Relaxed structures from a DFT study of these cases:
- tricarbonyl(1,3-cyclohexadiene)ruthenium adsorbed on a full inhibitor layer of acetylacetone (enol) (bound by Hacac + NH2* → C5H7O2* + NH3; 3.4 per nm²) on amorphous Si3N4 with 4.3 NH2 and 4.3 NH per nm²
- the reaction Ru(chd)(CO)3 → RuC9H8O3(NH2)* (in which the surface's Si-N bond parts, with what it took from the surface in brackets; Ru(chd)(CO)3 = tricarbonyl(1,3-cyclohexadiene)ruthenium) at a full inhibitor layer of acetylacetone (enol) (bound by Hacac + NH2* → C5H7O2* + NH3; 3.4 per nm²) on amorphous Si3N4 with 4.3 NH2 and 4.3 NH per nm²
- the reaction Ru(chd)(CO)3 → Ru(chd)(CO)2* + CO (Ru(chd)(CO)3 = tricarbonyl(1,3-cyclohexadiene)ruthenium) at a full inhibitor layer of acetylacetone (enol) (bound by Hacac + NH2* → C5H7O2* + NH3; 3.4 per nm²) on amorphous Si3N4 with 4.3 NH2 and 4.3 NH per nm²
- the reaction [C5H7O2]* + Ru(chd)(CO)3 → [C5H7O2]Ru(chd)(CO)2* + CO (Ru(chd)(CO)3 = tricarbonyl(1,3-cyclohexadiene)ruthenium) at a full inhibitor layer of acetylacetone (enol) (bound by Hacac + NH2* → C5H7O2* + NH3; 3.4 per nm²) on amorphous Si3N4 with 4.3 NH2 and 4.3 NH per nm²
- tricarbonyl(1,3-cyclohexadiene)ruthenium adsorbed on a full inhibitor layer of acetylacetone (enol) (bound by Hacac + NH2* → C5H7O2* + NH3; 3.4 per nm²), less one molecule per cell, on amorphous Si3N4 with 4.3 NH2 and 4.3 NH per nm²
- the reaction Ru(chd)(CO)3 → RuC9H8O3(NH2)* (in which the surface's Si-N bond parts, with what it took from the surface in brackets; Ru(chd)(CO)3 = tricarbonyl(1,3-cyclohexadiene)ruthenium) at a full inhibitor layer of acetylacetone (enol) (bound by Hacac + NH2* → C5H7O2* + NH3; 3.4 per nm²), less one molecule per cell, on amorphous Si3N4 with 4.3 NH2 and 4.3 NH per nm²
- the reaction [C5H7O2]* + Ru(chd)(CO)3 → [C5H7O2]Ru(chd)(CO)2* + CO (Ru(chd)(CO)3 = tricarbonyl(1,3-cyclohexadiene)ruthenium) at a full inhibitor layer of acetylacetone (enol) (bound by Hacac + NH2* → C5H7O2* + NH3; 3.4 per nm²), less one molecule per cell, on amorphous Si3N4 with 4.3 NH2 and 4.3 NH per nm²
- the reaction Ru(chd)(CO)3 → Ru(chd)(CO)2* + CO (Ru(chd)(CO)3 = tricarbonyl(1,3-cyclohexadiene)ruthenium) at a full inhibitor layer of acetylacetone (enol) (bound by Hacac + NH2* → C5H7O2* + NH3; 3.4 per nm²), less one molecule per cell, on amorphous Si3N4 with 4.3 NH2 and 4.3 NH per nm²

They can include metastable forms and reference structures, such as a clean host or a free molecule. Learned potentials proposed many of the starting structures, and made any amorphous part.

A slab (C23H51N43O8RuSi31), relaxed in r2SCAN+rVV10 with the first 39 atoms held:
157
Lattice="10.7284 0 0 0.5929 10.8538 0 0 0 32.5" pbc="T T F"
H 2.188 4.547 6
H 5.754 2.33 6.18
H 10.494 4.261 6.169
H 3.997 7.335 6.398
H 6.981 8.052 6.418
H 3.483 2.948 6.589
H 6.258 10.457 6.727
H 5.228 4.859 6.786
Si 1.007 4.577 6.898
H 1.956 8.568 7.009
H 10.335 1.802 7.179
N 3.734 6.919 7.282
Si 5.192 1.868 7.478
N 3.711 2.662 7.536
N 8.811 6.255 7.483
H 2.967 10.382 7.474
N 5.474 0.144 7.553
H 8.732 0.884 7.606
H 11.187 8.916 7.608
N 0.959 6.191 7.706
Si 7.428 7.49 7.714
N 8.138 0.096 7.828
Si 4.791 5.75 7.882
Si 2.231 7.385 7.867
N 10.335 8.554 8.019
N 1.193 3.546 8.275
Si 10.277 6.88 8.401
N 3.258 10.443 8.433
Si 10.619 2.415 8.501
N 6.178 6.616 8.522
Si 6.697 0.455 8.707
N 6.376 2.136 8.839
Si 2.889 3.427 8.774
Si 9.291 9.658 8.783
Si 8.696 4.95 8.914
N 7.897 8.588 8.904
N 9.094 3.269 8.985
N 3.942 4.813 9.137
N 2.371 7.853 9.543
Si 2.262 0.799 9.614
N 0.54 1.141 9.564
Si 3.489 9.263 9.632
Si 7.499 3.024 9.846
N 9.795 5.962 9.784
N 7.274 4.736 9.895
N 3.067 2.274 10.013
N 4.988 8.633 10.003
Si 6.645 8.919 10.038
Si 6.428 6.198 10.213
N 7.101 10.533 10.345
N 9.646 10.532 10.321
Si 3.926 5.099 10.818
N 3.444 10.572 10.794
Si 10.531 0.272 10.908
Si 1.967 7.073 11.103
N 7.044 7.586 11.088
N 5.017 6.284 11.241
N 2.314 5.342 11.319
Si 10.03 5.757 11.447
N 7.785 2.451 11.472
Si 8.422 10.355 11.516
Si 3.649 2.447 11.638
N 4.648 3.784 11.584
Si 4.716 7.953 11.616
N 0.975 9.69 11.622
N 11.105 7.064 11.721
N 10.527 4.121 11.803
N 3.046 7.994 12.127
Si 4.394 10.693 12.247
N 4.742 1.278 12.265
N 10.495 1.364 12.284
Si 9.441 2.781 12.308
H 5.128 4.077 12.42
Si 1.429 4.241 12.364
Si 10.646 8.573 12.417
N 8.959 8.871 12.368
N 8.723 6.035 12.52
Si 7.923 7.518 12.523
Si 6.457 1.778 12.571
N 2.215 2.705 12.619
N 5.3 9.276 12.595
N 7.378 0.39 12.923
Si 2.155 9.343 12.856
Si 1.275 1.353 13.241
H 8.596 5.324 13.237
N 2.957 10.815 13.291
H 5.239 9.038 13.597
H 7.731 10.619 13.684
H 3.584 6.38 13.776
N 6.238 2.869 13.94
N 9.028 3.29 13.879
H 6.794 3.719 13.906
H 3.869 4.643 13.897
O 1.249 4.899 13.9
O 6.981 7.571 13.908
N 0.881 8.748 13.859
H 5.27 3.063 14.164
H 9.757 3.748 14.433
C 3.516 5.52 14.444
H 8.536 2.666 14.505
H 1.007 8.03 14.56
O 0.784 1.49 14.828
H 3.494 1.477 14.871
C 2.108 5.278 14.853
H 9.366 8.366 14.992
H 9.196 6.608 15.119
O 4.421 8.423 15.059
C 7.359 7.714 15.191
H 8.105 0.746 15.288
H 4.159 5.681 15.306
H 2.957 3.052 15.475
C 8.81 7.563 15.485
C 2.992 1.985 15.698
H 10.726 10.398 15.673
H 5.7 0.243 15.808
C 1.629 1.425 15.896
O 10.293 4.434 16.089
C 1.724 5.403 16.149
C 5.039 8.2 16.105
C 7.664 1.012 16.243
C 6.467 7.974 16.184
Ru 6.626 2.948 16.47
C 6.298 0.74 16.572
H 3.589 1.83 16.587
H 8.998 7.618 16.553
C 0.486 4.927 16.736
H 0.645 9.151 16.714
C 10.772 10.067 16.708
C 7.423 4.605 16.838
H 2.492 5.729 16.838
H 9.368 2.207 16.917
C 1.288 0.945 17.112
C 8.37 1.842 17.13
H 9.786 9.835 17.104
C 5.056 3.619 17.226
H 6.884 7.956 17.182
H 3.251 8.403 17.263
O 7.883 5.506 17.394
C 4.298 8.148 17.415
C 0.139 0.191 17.617
H 4.381 7.146 17.849
H 2.014 1.149 17.893
O 4.218 4.04 17.908
C 5.958 0.383 18.007
H 4.745 8.835 18.137
H 4.879 0.477 18.157
C 0.412 5.006 18.239
H 6.798 10.184 18.192
C 7.572 2.291 18.252
H 10.189 4.618 18.591
H 0.537 6.04 18.571
H 1.235 4.434 18.677
O 10.573 0.249 18.802
H 8.023 3.05 18.885
C 6.723 1.283 18.992
H 7.378 0.689 19.64
H 6.029 1.813 19.648

A slab (C24H51N43O9RuSi31), relaxed in r2SCAN+rVV10 with the first 39 atoms held:
159
Lattice="10.7284 0 0 0.5929 10.8538 0 0 0 32.5" pbc="T T F"
H 2.188 4.547 6
H 5.754 2.33 6.18
H 10.494 4.261 6.169
H 3.997 7.335 6.398
H 6.981 8.052 6.418
H 3.483 2.948 6.589
H 6.258 10.457 6.727
H 5.228 4.859 6.786
Si 1.007 4.577 6.898
H 1.956 8.568 7.009
H 10.335 1.802 7.179
N 3.734 6.919 7.282
Si 5.192 1.868 7.478
N 3.711 2.662 7.536
N 8.811 6.255 7.483
H 2.967 10.382 7.474
N 5.474 0.144 7.553
H 8.732 0.884 7.606
H 11.187 8.916 7.608
N 0.959 6.191 7.706
Si 7.428 7.49 7.714
N 8.138 0.096 7.828
Si 4.791 5.75 7.882
Si 2.231 7.385 7.867
N 10.335 8.554 8.019
N 1.193 3.546 8.275
Si 10.277 6.88 8.401
N 3.258 10.443 8.433
Si 10.619 2.415 8.501
N 6.178 6.616 8.522
Si 6.697 0.455 8.707
N 6.376 2.136 8.839
Si 2.889 3.427 8.774
Si 9.291 9.658 8.783
Si 8.696 4.95 8.914
N 7.897 8.588 8.904
N 9.094 3.269 8.985
N 3.942 4.813 9.137
N 2.371 7.853 9.543
N 0.545 1.132 9.549
Si 2.269 0.802 9.61
Si 3.48 9.265 9.637
Si 7.491 3.035 9.837
N 9.799 5.958 9.789
N 7.275 4.745 9.898
N 3.073 2.278 10.007
N 4.981 8.647 10.007
Si 6.638 8.926 10.035
Si 6.422 6.209 10.215
N 7.116 10.535 10.341
N 9.657 10.512 10.313
Si 3.932 5.093 10.824
N 3.417 10.573 10.802
Si 10.548 0.235 10.881
Si 1.96 7.072 11.108
N 7.031 7.601 11.092
N 5.006 6.295 11.227
N 2.305 5.335 11.297
N 7.795 2.483 11.474
Si 10.004 5.766 11.465
Si 8.435 10.336 11.511
Si 3.67 2.451 11.629
N 4.657 3.798 11.628
Si 4.708 7.956 11.625
N 0.976 9.677 11.648
N 11.098 7.054 11.746
N 10.5 4.115 11.808
N 3.038 7.987 12.135
N 4.754 1.26 12.19
N 10.499 1.358 12.227
Si 9.459 2.74 12.189
Si 4.388 10.7 12.248
Si 1.433 4.229 12.337
N 8.969 8.868 12.374
H 5.074 4.089 12.506
Si 7.908 7.542 12.531
Si 10.651 8.564 12.45
Si 6.442 1.748 12.57
N 2.212 2.692 12.587
N 8.721 6.062 12.552
N 5.288 9.286 12.591
N 7.407 0.392 12.9
Si 2.161 9.334 12.889
H 8.198 5.345 13.058
Si 1.279 1.351 13.199
N 2.954 10.827 13.309
H 3.785 5.921 13.629
H 5.26 9.054 13.591
H 7.8 10.662 13.703
O 6.174 2.62 13.9
N 9.13 3.061 13.946
O 1.255 4.872 13.864
O 6.946 7.622 13.891
N 0.879 8.76 13.896
H 8.32 3.717 14.119
H 3.852 4.256 14.26
H 9.91 3.522 14.449
H 8.917 2.202 14.456
N 6.902 4.606 14.549
C 3.557 5.286 14.486
H 1.005 8.067 14.624
O 0.625 1.549 14.71
H 10.002 10.8 14.705
C 2.11 5.289 14.804
C 6.46 3.463 14.973
O 4.33 8.246 14.959
H 9.325 8.195 15
H 9.03 6.473 15.209
C 7.272 7.674 15.193
H 3.206 1.771 15.319
H 4.147 5.623 15.332
H 7.051 5.205 15.357
C 8.704 7.465 15.527
O 5.307 0.151 15.613
C 9.682 10.839 15.747
C 1.235 1.211 15.884
O 10.207 4.697 15.937
H 8.81 10.204 15.901
H 8.803 1.013 15.99
C 1.647 5.639 16.031
C 4.924 8.153 16.034
C 2.5 1.93 16.138
C 5.645 1.122 16.157
H 2.298 3.004 16.192
C 6.344 7.885 16.165
C 0.332 5.35 16.551
H 8.891 7.59 16.59
C 0.708 0.314 16.74
H 2.373 6.034 16.726
C 10.798 10.389 16.652
Ru 6.22 2.744 16.905
H 2.969 1.613 17.065
H 9.134 2.973 17.054
H 3.126 8.551 17.129
H 7.882 5.106 17.22
H 6.735 7.884 17.175
C 4.172 8.323 17.328
C 4.698 3.728 17.376
O 10.657 9.4 17.366
H 1.301 0.093 17.62
C 8.251 3.051 17.676
C 7.528 4.28 17.832
O 3.867 4.374 17.861
C 10.801 5.852 17.945
H 4.249 7.414 17.932
H 4.621 9.13 17.914
H 10.872 6.945 17.961
H 8.065 0.936 18.211
C 7.679 1.94 18.349
H 9.825 5.532 18.296
H 0.849 5.478 18.618
C 6.499 2.207 19.093
H 6.283 5.474 19.106
C 7.021 4.672 19.206
H 5.963 1.347 19.481
H 7.847 5.09 19.796
C 6.407 3.464 19.933
H 5.361 3.657 20.182
H 6.921 3.293 20.887

A slab (C15H43N43O6Si31), relaxed in r2SCAN+rVV10 with the first 39 atoms held:
138
Lattice="10.7284 0 0 0.5929 10.8538 0 0 0 27.5" pbc="T T F"
H 2.188 4.547 6
H 5.754 2.33 6.18
H 10.494 4.261 6.169
H 3.997 7.335 6.398
H 6.981 8.052 6.417
H 3.483 2.948 6.589
H 6.258 10.457 6.727
H 5.228 4.859 6.786
Si 1.007 4.577 6.898
H 1.956 8.568 7.009
H 10.335 1.802 7.178
N 3.734 6.919 7.282
Si 5.192 1.868 7.478
N 3.711 2.662 7.536
N 8.811 6.255 7.483
H 2.967 10.382 7.474
N 5.474 0.144 7.553
H 8.732 0.884 7.605
H 11.187 8.916 7.608
N 0.959 6.191 7.706
Si 7.428 7.49 7.714
N 8.138 0.096 7.828
Si 4.791 5.75 7.882
Si 2.231 7.385 7.867
N 10.335 8.554 8.019
N 1.193 3.546 8.275
Si 10.277 6.88 8.401
N 3.258 10.443 8.433
Si 10.619 2.415 8.501
N 6.178 6.616 8.522
Si 6.697 0.455 8.707
N 6.376 2.136 8.839
Si 2.889 3.427 8.774
Si 9.291 9.658 8.783
Si 8.696 4.95 8.914
N 7.897 8.588 8.904
N 9.094 3.269 8.985
N 3.942 4.813 9.137
N 2.371 7.853 9.543
N 0.545 1.136 9.55
Si 2.264 0.795 9.614
Si 3.49 9.261 9.631
Si 7.5 3.027 9.841
N 9.784 5.973 9.791
N 7.273 4.739 9.891
N 3.065 2.27 10.009
N 4.984 8.627 10.011
Si 6.642 8.919 10.038
Si 6.425 6.196 10.216
N 7.104 10.531 10.337
N 9.649 10.532 10.304
Si 3.936 5.091 10.828
N 3.427 10.56 10.803
Si 10.531 0.266 10.884
Si 1.967 7.076 11.105
N 7.048 7.584 11.091
N 2.315 5.347 11.313
N 5.017 6.287 11.253
Si 10.02 5.765 11.45
N 7.795 2.459 11.457
Si 8.431 10.351 11.502
Si 3.662 2.45 11.629
N 4.645 3.789 11.605
Si 4.714 7.95 11.631
N 0.972 9.686 11.605
N 11.111 7.058 11.741
N 10.508 4.125 11.803
N 3.043 7.995 12.143
N 4.739 1.267 12.236
N 10.499 1.366 12.246
Si 9.43 2.772 12.293
Si 1.423 4.242 12.335
N 8.973 8.869 12.335
Si 4.383 10.705 12.255
Si 10.646 8.577 12.418
Si 6.463 1.759 12.547
H 5.13 3.985 12.479
N 8.705 6.024 12.537
Si 7.943 7.526 12.515
N 2.218 2.719 12.605
N 5.268 9.282 12.597
Si 2.143 9.363 12.842
N 7.396 0.38 12.891
Si 1.271 1.379 13.197
N 2.94 10.839 13.304
H 8.914 5.62 13.445
H 5.739 9.276 13.5
H 7.782 10.66 13.702
N 6.213 2.866 13.831
H 3.669 6.069 13.772
N 9.072 3.118 13.94
O 1.211 4.919 13.86
O 7.097 7.76 13.923
N 0.872 8.788 13.865
H 7.085 3.244 14.195
H 6.213 5.329 14.265
H 9.678 3.804 14.381
H 9.027 2.298 14.533
H 3.796 4.448 14.455
H 5.612 2.519 14.568
C 3.419 5.458 14.644
H 0.987 8.076 14.575
H 9.619 0.198 14.774
O 0.734 1.616 14.752
C 1.944 5.444 14.827
C 6.713 7.224 15.079
H 7.712 5.364 15.197
C 6.688 5.745 15.155
O 6.406 10.182 15.158
H 3.379 1.484 15.309
O 9.805 5.676 15.359
H 3.915 5.877 15.517
H 9.192 9.913 15.68
C 9.78 10.829 15.744
C 1.349 1.28 15.905
C 1.351 5.957 15.944
H 8.5 0.783 16.025
H 2.656 2.951 15.987
H 6.161 5.404 16.044
C 2.709 1.863 16.088
C 6.38 8.02 16.131
C 10.653 6.04 16.181
C 6.412 9.469 16.165
H 2.007 6.352 16.71
C 0.757 0.508 16.844
C 10.795 10.666 16.844
H 3.121 1.61 17.064
H 6.148 7.51 17.058
H 5.711 0.314 17.462
C 10.221 6.642 17.49
H 10.399 7.724 17.481
C 6.488 10.097 17.532
H 9.158 6.467 17.643
H 1.33 0.333 17.748
O 10.524 9.939 17.799
H 7.496 9.935 17.931
H 5.786 9.635 18.227
H 10.797 6.236 18.324

A slab (C15H43N43O6Si31), relaxed in r2SCAN+rVV10 with the first 39 atoms held:
138
Lattice="10.7284 0 0 0.5929 10.8538 0 0 0 27.5" pbc="T T F"
H 2.188 4.547 6
H 5.754 2.33 6.18
H 10.494 4.261 6.169
H 3.997 7.335 6.398
H 6.981 8.052 6.417
H 3.483 2.948 6.589
H 6.258 10.457 6.727
H 5.228 4.859 6.786
Si 1.007 4.577 6.898
H 1.956 8.568 7.009
H 10.335 1.802 7.178
N 3.734 6.919 7.282
Si 5.192 1.868 7.478
N 3.711 2.662 7.536
N 8.811 6.255 7.483
H 2.967 10.382 7.474
N 5.474 0.144 7.553
H 8.732 0.884 7.605
H 11.187 8.916 7.608
N 0.959 6.191 7.706
Si 7.428 7.49 7.714
N 8.138 0.096 7.828
Si 4.791 5.75 7.882
Si 2.231 7.385 7.867
N 10.335 8.554 8.019
N 1.193 3.546 8.275
Si 10.277 6.88 8.401
N 3.258 10.443 8.433
Si 10.619 2.415 8.501
N 6.178 6.616 8.522
Si 6.697 0.455 8.707
N 6.376 2.136 8.839
Si 2.889 3.427 8.774
Si 9.291 9.658 8.783
Si 8.696 4.95 8.914
N 7.897 8.588 8.904
N 9.094 3.269 8.985
N 3.942 4.813 9.137
N 2.371 7.853 9.543
N 0.548 1.138 9.55
Si 2.267 0.796 9.613
Si 3.491 9.26 9.63
Si 7.498 3.025 9.843
N 9.782 5.976 9.792
N 7.274 4.739 9.893
N 3.069 2.27 10.008
N 4.986 8.625 10.007
Si 6.644 8.921 10.04
Si 6.425 6.196 10.217
N 7.106 10.533 10.337
N 9.651 10.54 10.3
Si 3.935 5.09 10.829
N 3.432 10.561 10.802
Si 10.535 0.266 10.882
Si 1.968 7.076 11.104
N 7.044 7.585 11.098
N 2.314 5.346 11.312
N 5.016 6.286 11.251
N 7.792 2.453 11.457
Si 10.018 5.765 11.451
Si 8.435 10.358 11.5
Si 3.662 2.45 11.629
N 4.645 3.789 11.606
Si 4.717 7.95 11.627
N 0.978 9.683 11.597
N 0.384 7.056 11.742
N 10.501 4.122 11.799
N 3.045 7.997 12.14
N 4.739 1.267 12.238
N 10.498 1.362 12.247
Si 9.427 2.768 12.292
Si 1.417 4.241 12.332
N 8.98 8.875 12.319
Si 4.382 10.707 12.256
Si 10.65 8.579 12.411
H 5.127 3.984 12.482
N 8.708 6.032 12.545
Si 7.952 7.536 12.516
Si 6.462 1.755 12.552
N 2.214 2.719 12.599
N 5.268 9.282 12.594
Si 2.144 9.365 12.84
N 7.394 0.375 12.896
Si 1.268 1.381 13.197
N 2.939 10.84 13.301
H 8.923 5.634 13.456
H 5.767 9.284 13.479
H 7.782 10.649 13.704
N 6.211 2.862 13.836
H 3.603 6.145 13.762
N 9.066 3.099 13.939
O 1.187 4.915 13.855
O 7.154 7.815 13.948
N 0.869 8.798 13.861
H 6.286 5.34 14.129
H 7.086 3.232 14.204
H 9.654 3.796 14.388
H 3.787 4.509 14.401
H 9.033 2.275 14.526
H 5.614 2.508 14.573
C 3.386 5.503 14.621
H 0.962 8.113 14.599
O 0.751 1.623 14.758
C 1.916 5.442 14.824
H 9.603 0.057 14.851
C 6.618 7.238 15.019
C 6.649 5.76 15.068
H 3.426 1.699 15.214
H 7.682 5.426 15.206
O 6.341 10.203 15.17
O 9.775 5.581 15.4
H 3.882 5.915 15.496
C 1.445 1.299 15.873
H 6.051 5.376 15.892
C 9.908 10.823 15.898
C 2.754 1.995 16.026
H 2.602 3.076 15.961
C 1.323 5.903 15.963
C 6.097 7.998 16.023
H 9.137 10.061 16.004
C 6.061 9.443 16.101
H 8.913 0.935 16.222
C 10.629 5.901 16.236
H 1.976 6.293 16.733
C 0.977 0.42 16.782
C 11.083 10.461 16.766
H 5.723 7.455 16.882
H 3.221 1.755 16.979
H 5.092 0.241 17.406
C 5.64 10.009 17.435
O 11.015 9.499 17.527
H 1.619 0.215 17.631
C 10.207 6.35 17.606
H 10.289 7.442 17.656
H 4.623 9.686 17.674
H 9.175 6.057 17.788
H 6.291 9.633 18.229
H 10.862 5.945 18.38

A slab (C24H51N43O9RuSi31), relaxed in r2SCAN+rVV10 with the first 39 atoms held:
159
Lattice="10.7284 0 0 0.5929 10.8538 0 0 0 32.5" pbc="T T F"
H 2.188 4.547 6
H 5.754 2.33 6.18
H 10.494 4.261 6.169
H 3.997 7.335 6.398
H 6.981 8.052 6.418
H 3.483 2.948 6.589
H 6.258 10.457 6.727
H 5.228 4.859 6.786
Si 1.007 4.577 6.898
H 1.956 8.568 7.009
H 10.335 1.802 7.179
N 3.734 6.919 7.282
Si 5.192 1.868 7.478
N 3.711 2.662 7.536
N 8.811 6.255 7.483
H 2.967 10.382 7.474
N 5.474 0.144 7.553
H 8.732 0.884 7.606
H 11.187 8.916 7.608
N 0.959 6.191 7.706
Si 7.428 7.49 7.714
N 8.138 0.096 7.828
Si 4.791 5.75 7.882
Si 2.231 7.385 7.867
N 10.335 8.554 8.019
N 1.193 3.546 8.275
Si 10.277 6.88 8.401
N 3.258 10.443 8.433
Si 10.619 2.415 8.501
N 6.178 6.616 8.522
Si 6.697 0.455 8.707
N 6.376 2.136 8.839
Si 2.889 3.427 8.774
Si 9.291 9.658 8.783
Si 8.696 4.95 8.914
N 7.897 8.588 8.904
N 9.094 3.269 8.985
N 3.942 4.813 9.137
N 2.371 7.853 9.543
N 0.546 1.138 9.549
Si 2.265 0.796 9.614
Si 3.49 9.26 9.631
Si 7.499 3.026 9.844
N 9.785 5.973 9.791
N 7.273 4.739 9.89
N 3.064 2.271 10.011
N 4.984 8.626 10.008
Si 6.641 8.92 10.037
Si 6.427 6.197 10.217
N 7.103 10.532 10.333
N 9.648 10.539 10.301
Si 3.936 5.09 10.829
N 3.431 10.561 10.803
Si 10.53 0.27 10.881
Si 1.969 7.074 11.106
N 7.041 7.589 11.096
N 2.317 5.345 11.317
N 5.017 6.285 11.251
N 7.796 2.463 11.463
Si 10.018 5.766 11.451
Si 8.43 10.353 11.498
Si 3.663 2.45 11.63
N 4.646 3.789 11.607
Si 4.72 7.949 11.629
N 0.974 9.688 11.595
N 11.113 7.057 11.742
N 10.508 4.127 11.807
N 3.046 7.993 12.141
N 4.741 1.269 12.236
N 10.498 1.367 12.246
Si 9.431 2.775 12.297
Si 1.423 4.243 12.341
N 8.976 8.871 12.327
Si 4.388 10.706 12.253
Si 10.648 8.58 12.411
H 5.129 3.987 12.482
N 8.697 6.025 12.528
Si 7.943 7.531 12.519
Si 6.462 1.76 12.551
N 2.218 2.719 12.61
N 5.271 9.283 12.594
Si 2.147 9.364 12.829
N 7.388 0.376 12.887
Si 1.275 1.375 13.194
N 2.942 10.837 13.302
H 8.892 5.616 13.437
H 5.733 9.279 13.501
H 7.741 10.637 13.676
N 6.215 2.864 13.839
H 3.736 5.98 13.801
N 9.076 3.148 13.945
O 1.205 4.92 13.868
O 7.106 7.773 13.931
N 0.878 8.794 13.856
H 7.079 3.263 14.199
H 6.266 5.339 14.316
H 9.707 3.821 14.371
H 3.751 4.331 14.422
H 1.01 8.064 14.543
H 9.006 2.342 14.553
H 5.623 2.512 14.581
C 3.439 5.354 14.65
O 0.703 1.611 14.733
C 1.964 5.441 14.819
H 10.301 10.845 14.807
C 6.729 7.256 15.099
O 6.37 10.206 15.119
C 6.725 5.778 15.203
H 7.753 5.413 15.266
O 9.84 5.946 15.302
H 8.138 0.512 15.505
H 3.265 1.103 15.521
H 3.955 5.71 15.538
C 9.086 0.003 15.694
H 2.812 2.773 15.878
C 1.402 6.07 15.891
H 9.421 9.821 15.938
C 1.205 1.388 15.957
H 6.198 5.446 16.095
C 10.719 6.356 16.064
C 6.378 8.065 16.137
C 6.355 9.515 16.146
C 2.639 1.731 16.163
H 2.082 6.466 16.635
C 9.726 0.619 16.899
H 10.252 3.52 16.941
C 0.392 0.986 16.966
H 7.761 3.437 17.09
H 6.143 7.563 17.067
H 2.932 1.59 17.202
C 10.366 7.247 17.227
H 9.299 7.465 17.221
H 10.939 8.178 17.186
H 5.262 0.307 17.413
C 6.342 10.19 17.489
C 9.73 3.84 17.837
H 7.38 10.378 17.791
O 8.991 0.756 17.898
H 0.79 1.037 17.975
C 8.306 3.82 17.951
H 7.567 5.831 18.13
H 10.628 6.751 18.166
H 5.874 9.586 18.265
C 7.62 4.918 18.741
C 10.445 4.119 19.02
H 6.588 4.623 18.951
H 0.8 4.088 19.056
Ru 9.207 2.367 19.392
C 8.377 5.207 20.05
H 8.682 6.26 20.097
C 9.593 4.309 20.179
C 7.593 1.982 20.272
C 10.34 1.472 20.597
O 6.592 1.926 20.843
H 7.726 5.038 20.91
H 10.098 4.375 21.138
O 0.318 0.964 21.353
O 3.016 3.562 25.089
C 3.638 4.483 25.27

A slab (C23H51N43O8RuSi31), relaxed in r2SCAN+rVV10 with the first 39 atoms held:
157
Lattice="10.7284 0 0 0.5929 10.8538 0 0 0 32.5" pbc="T T F"
H 2.188 4.547 6
H 5.754 2.33 6.18
H 10.494 4.261 6.169
H 3.997 7.335 6.398
H 6.981 8.052 6.418
H 3.483 2.948 6.589
H 6.258 10.457 6.727
H 5.228 4.859 6.786
Si 1.007 4.577 6.898
H 1.956 8.568 7.009
H 10.335 1.802 7.179
N 3.734 6.919 7.282
Si 5.192 1.868 7.478
N 3.711 2.662 7.536
N 8.811 6.255 7.483
H 2.967 10.382 7.474
N 5.474 0.144 7.553
H 8.732 0.884 7.606
H 11.187 8.916 7.608
N 0.959 6.191 7.706
Si 7.428 7.49 7.714
N 8.138 0.096 7.828
Si 4.791 5.75 7.882
Si 2.231 7.385 7.867
N 10.335 8.554 8.019
N 1.193 3.546 8.275
Si 10.277 6.88 8.401
N 3.258 10.443 8.433
Si 10.619 2.415 8.501
N 6.178 6.616 8.522
Si 6.697 0.455 8.707
N 6.376 2.136 8.839
Si 2.889 3.427 8.774
Si 9.291 9.658 8.783
Si 8.696 4.95 8.914
N 7.897 8.588 8.904
N 9.094 3.269 8.985
N 3.942 4.813 9.137
N 2.371 7.853 9.543
N 0.546 1.138 9.548
Si 2.265 0.796 9.614
Si 3.49 9.26 9.631
Si 7.499 3.026 9.844
N 9.784 5.973 9.791
N 7.273 4.739 9.89
N 3.064 2.272 10.011
N 4.984 8.626 10.008
Si 6.641 8.92 10.037
Si 6.426 6.197 10.217
N 7.103 10.532 10.333
N 9.647 10.539 10.301
Si 3.936 5.09 10.829
N 3.431 10.561 10.803
Si 10.53 0.27 10.88
Si 1.969 7.074 11.106
N 7.04 7.589 11.096
N 2.316 5.344 11.317
N 5.017 6.285 11.251
N 7.795 2.463 11.464
Si 10.017 5.766 11.451
Si 8.43 10.353 11.497
Si 3.662 2.45 11.631
N 4.645 3.789 11.608
Si 4.72 7.949 11.629
N 0.974 9.688 11.594
N 11.113 7.057 11.741
N 10.508 4.127 11.806
N 3.046 7.993 12.14
N 4.741 1.269 12.237
N 10.498 1.367 12.245
Si 9.431 2.775 12.297
Si 1.422 4.243 12.341
N 8.976 8.872 12.326
Si 4.388 10.706 12.253
Si 10.649 8.58 12.41
H 5.128 3.987 12.482
N 8.697 6.025 12.528
Si 7.943 7.532 12.518
Si 6.462 1.76 12.551
N 2.218 2.719 12.612
N 5.27 9.283 12.594
Si 2.147 9.364 12.828
N 7.388 0.375 12.887
Si 1.274 1.374 13.194
N 2.942 10.837 13.302
H 8.895 5.62 13.439
H 5.733 9.279 13.501
H 7.74 10.636 13.676
N 6.215 2.863 13.84
H 3.732 5.983 13.802
N 9.077 3.147 13.945
O 1.203 4.92 13.868
O 7.11 7.777 13.932
N 0.878 8.794 13.855
H 7.079 3.261 14.2
H 6.265 5.343 14.304
H 9.704 3.824 14.37
H 3.75 4.336 14.425
H 1.01 8.065 14.543
H 9.014 2.341 14.553
H 5.624 2.51 14.582
O 0.699 1.605 14.733
C 3.436 5.358 14.651
C 1.961 5.443 14.819
H 10.313 10.81 14.823
C 6.725 7.257 15.095
O 6.369 10.207 15.119
C 6.718 5.779 15.195
H 7.746 5.413 15.263
O 9.836 5.945 15.301
H 8.154 0.529 15.488
H 3.26 1.105 15.523
H 3.951 5.716 15.539
C 9.086 -0.001 15.7
H 2.807 2.776 15.872
C 1.397 6.072 15.891
C 1.2 1.39 15.959
H 9.388 9.83 15.959
H 6.186 5.444 16.083
C 10.714 6.356 16.062
C 6.369 8.065 16.134
C 6.348 9.515 16.145
C 2.634 1.735 16.163
H 2.077 6.469 16.634
C 9.723 0.619 16.904
H 10.249 3.52 16.947
C 0.387 0.992 16.97
H 7.757 3.433 17.076
H 6.129 7.561 17.061
H 2.927 1.6 17.202
C 10.36 7.249 17.224
H 9.291 7.458 17.224
H 10.924 8.186 17.173
H 5.253 0.306 17.413
C 6.33 10.187 17.489
C 9.72 3.841 17.838
H 7.368 10.372 17.796
O 8.988 0.754 17.903
C 8.295 3.818 17.94
H 0.786 1.049 17.978
H 7.552 5.828 18.105
H 10.634 6.762 18.164
H 5.858 9.583 18.263
C 7.601 4.919 18.72
H 6.569 4.624 18.924
C 10.424 4.125 19.026
H 0.779 4.097 19.069
Ru 9.187 2.371 19.393
C 8.348 5.214 20.033
H 8.653 6.268 20.077
C 9.563 4.318 20.176
C 7.567 1.98 20.259
C 10.309 1.485 20.614
O 6.56 1.917 20.819
H 7.691 5.05 20.89
H 10.06 4.388 21.139
O 0.281 0.983 21.38
